Relaxed structures from a DFT study of these cases:
- an inhibitor layer of pivalic acid (bound by tBuCOOH → C5H9O2* + ½ H2) on bare Cu(111)
- a full inhibitor layer of pivalic acid (bound by tBuCOOH → C5H9O2* + ½ H2) on bare Cu(111)

They can include metastable forms and reference structures, such as a clean host or a free molecule. Learned potentials proposed many of the starting structures, and made any amorphous part.

A slab (C20Cu108H36O8), relaxed in r2SCAN+rVV10 with the first 54 atoms held:
172
Lattice="13.0813 0 0 -6.5407 11.3288 0 0 0 25" pbc="T T F"
Cu 2.907 0 6
Cu 7.267 0 6
Cu 11.628 0 6
Cu 0.727 1.259 6
Cu 5.087 1.259 6
Cu 9.448 1.259 6
Cu -1.454 2.518 6
Cu 2.907 2.518 6
Cu 7.267 2.518 6
Cu 0.727 3.776 6
Cu 5.087 3.776 6
Cu 9.448 3.776 6
Cu -1.454 5.035 6
Cu 2.907 5.035 6
Cu 7.267 5.035 6
Cu -3.634 6.294 6
Cu 0.727 6.294 6
Cu 5.087 6.294 6
Cu -1.454 7.553 6
Cu 2.907 7.553 6
Cu 7.267 7.553 6
Cu -3.634 8.811 6
Cu 0.727 8.811 6
Cu 5.087 8.811 6
Cu -5.814 10.07 6
Cu -1.453 10.07 6
Cu 2.907 10.07 6
Cu 1.454 0 8.056
Cu 5.814 0 8.056
Cu 10.174 0 8.056
Cu -0.727 1.259 8.056
Cu 3.634 1.259 8.056
Cu 7.994 1.259 8.056
Cu 1.454 2.518 8.056
Cu 5.814 2.518 8.056
Cu 10.174 2.518 8.056
Cu -0.727 3.776 8.056
Cu 3.634 3.776 8.056
Cu 7.994 3.776 8.056
Cu -2.907 5.035 8.056
Cu 1.454 5.035 8.056
Cu 5.814 5.035 8.056
Cu -0.727 6.294 8.056
Cu 3.634 6.294 8.056
Cu 7.994 6.294 8.056
Cu -2.907 7.553 8.056
Cu 1.454 7.553 8.056
Cu 5.814 7.553 8.056
Cu -5.087 8.811 8.056
Cu -0.727 8.811 8.056
Cu 3.634 8.811 8.056
Cu -2.907 10.07 8.056
Cu 1.454 10.07 8.056
Cu 5.814 10.07 8.056
Cu 13.08 0 10.104
Cu 2.166 1.251 10.114
Cu 6.542 1.265 10.111
Cu 10.911 1.27 10.127
Cu 4.336 2.516 10.135
Cu 8.691 2.503 10.124
Cu 2.165 3.737 10.147
Cu 6.527 3.749 10.128
Cu 10.896 3.748 10.092
Cu -0.003 4.999 10.092
Cu 4.368 5.006 10.102
Cu 8.717 5.022 10.077
Cu -2.189 6.286 10.075
Cu 2.174 6.275 10.078
Cu 6.53 6.284 10.081
Cu -0.007 7.547 10.097
Cu 4.352 7.541 10.079
Cu 8.713 7.548 10.082
Cu -2.179 8.826 10.128
Cu 2.156 8.798 10.105
Cu 6.53 8.8 10.083
Cu -0.014 10.044 10.126
Cu -4.372 10.059 10.084
Cu 4.356 10.055 10.079
Cu -2.169 11.308 10.109
Cu 2.176 11.31 10.081
Cu -0.008 2.505 10.164
Cu 5.098 1.227 12.089
Cu 9.437 1.214 12.115
Cu 9.407 3.788 12.096
Cu 2.908 5.05 12.09
Cu -1.507 5.058 12.066
Cu 7.28 5.074 12.079
Cu 0.722 6.27 12.081
Cu 5.094 6.314 12.111
Cu 9.424 6.298 12.12
Cu -1.487 7.52 12.106
Cu 2.935 7.519 12.105
Cu 7.258 7.547 12.133
Cu -3.654 8.782 12.136
Cu 5.08 8.793 12.13
Cu 2.915 10.044 12.112
Cu 7.254 10.01 12.113
Cu -3.63 11.254 12.075
Cu 0.753 11.316 12.083
Cu 5.049 11.279 12.116
Cu 0.675 1.194 12.165
Cu 2.898 2.464 12.216
Cu 11.566 2.511 12.235
Cu 0.732 3.788 12.195
Cu 5.068 3.782 12.183
Cu 0.742 8.739 12.17
Cu 7.269 2.493 12.268
Cu -1.447 10.04 12.279
O 0.8 1.062 14.105
O 2.88 1.901 14.115
O -1.59 3.31 14.078
O 5.283 4.037 14.112
O 0.501 4.112 14.131
O 0.776 8.784 14.124
O 7.157 2.813 14.228
O -0.851 10.321 14.19
C -0.639 3.935 14.644
C 1.899 1.326 14.672
C 6.315 3.624 14.716
C 0.121 9.695 14.71
H -2.425 5.888 14.973
H -0.794 6.593 15.019
H 7.255 6.106 15.094
H 8.133 0.551 15.216
H 2.622 10.43 15.234
H 8.55 4.908 15.256
H -4.678 10.091 15.342
H -2.997 10.666 15.351
C -1.523 6.001 15.582
C 7.678 5.34 15.751
C 1.869 10.992 15.792
C -3.944 10.683 15.894
C -0.936 4.63 15.975
H 4.979 5.662 16.037
C 2.086 0.796 16.092
C 6.635 4.253 16.074
C 0.636 10.114 16.086
H 10.209 3.679 16.203
H 1.068 5.437 16.216
H 0.018 0.161 16.309
H 5.836 0.469 16.268
H 4.046 1.698 16.294
H 1.804 8.3 16.358
H -1.79 6.554 16.486
H 8.08 2.706 16.568
C 5.398 4.898 16.693
H 8.006 5.823 16.675
H 2.311 11.323 16.735
C 0.756 0.763 16.84
C 3.111 1.635 16.848
C -1.965 3.841 16.782
C 0.343 4.85 16.779
C -0.404 10.924 16.845
H 4.622 4.155 16.883
C 1.052 8.881 16.889
H -3.793 10.216 16.871
H 0.349 1.768 16.958
H 2.743 2.652 16.997
C 7.236 3.221 17.025
H 0.811 3.901 17.047
H -1.575 2.864 17.073
H 0.194 8.233 17.083
H -1.296 10.331 17.052
H 6.491 2.476 17.31
H 5.67 5.363 17.643
H -2.22 4.392 17.69
H 0.103 5.381 17.703
H 0.908 0.34 17.836
H 3.308 1.192 17.828
H 0.014 11.259 17.797
H 7.581 3.72 17.934
H 1.464 9.197 17.85
